Trigonal CsRb2Au3Bi2 from first principles

This crystal was derived from CsRb2Au3As2 (R-3m; itself a constructed crystal) by replacing As by Bi.

Method
We optimised the atoms and lattice with plane-wave r2SCAN in our DFT code, keeping the symmetry. We then ran G0W0@r2SCAN (VASP) on the result. For comparison we relaxed it with PBEsol (our DFT code) and the machine-learned potential PET-OMAD-S+D3(BJ).

Computing times, on virtual CPUs of a shared AMD EPYC server
Method | k-points | One run
r2SCAN (our DFT code) | 5×5×5 | 61 s on 1 CPU
PBEsol (our DFT code) | 5×5×5 | 34 s on 1 CPU
SCAN (VASP) | 5×5×5 | not given
MS0 (VASP) | 5×5×5 | not given
DD-r2SCANH (our DFT code) | 3×3×3 | 50 s on 2 CPUs
HSE06 (our DFT code) | 3×3×3 | 33 s on 2 CPUs
G0W0@r2SCAN (VASP) | 4×4×4 | not given
evGW0@r2SCAN (VASP) | 2×2×2 | not given
PET-OMAD-S+D3(BJ) | n/a | under 1 s on 1 CPU
One run is the wall time to compute the 8-atom cell from scratch, at fixed geometry with those k-points, plus any analysis of its bands, orbitals and charges, which differs between methods. One run of DD-r2SCANH (our DFT code) leaves out the run for its permittivity. Semilocal runs correct the energies, forces and stresses of HSE06 (our DFT code) for a coarse k-mesh, and a single run's time leaves them out.

The G0W0@r2SCAN gap is rough, as its basis and k-mesh aren't fully converged. Spin-orbit coupling is left out of the properties listed below, though the crystal holds Bi.

Properties
Property | r2SCAN | G0W0@r2SCAN | PBEsol | PET-OMAD-S+D3(BJ)
Band gap (eV) | 1.25 | 1.56 | 0.85 | n/a
Formation energy (eV/atom) | −0.469 | n/a | −0.339 | −0.303
Volume per atom (Å³) | 35.51 | n/a | 33.62 | 30.47
Bulk modulus (GPa) | n/a | n/a | 19 | 27
Harmonic-mean electron mass (m_e) | 0.310 | n/a | 0.229 | n/a
Harmonic-mean hole mass (m_e) | 0.39 | n/a | 0.36 | n/a

In r2SCAN the gap is indirect; the valence edge is mainly Bi p. The self-consistent evGW0@r2SCAN in the program VASP gives a band gap of 1.56 eV. Local-orbital LDA in the program SIESTA disagrees on the harmonic-mean electron mass, giving 0.126 m_e.

Stability
At 0 K, r2SCAN finds a vibration that is very soft or unstable.

Structure
The crystal is trigonal (R-3m). Its primitive cell in POSCAR format:
CsRb2Au3Bi2
1.0
3.3151 1.914 7.4619
-3.3151 1.914 7.4619
0 -3.828 7.4619
Bi Rb Cs Au
2 2 1 3
Direct
0.255 0.255 0.255
0.745 0.745 0.745
0.4216 0.4216 0.4216
0.5784 0.5784 0.5784
0 0 0
0 0 0.5
0.5 0 0
0 0.5 0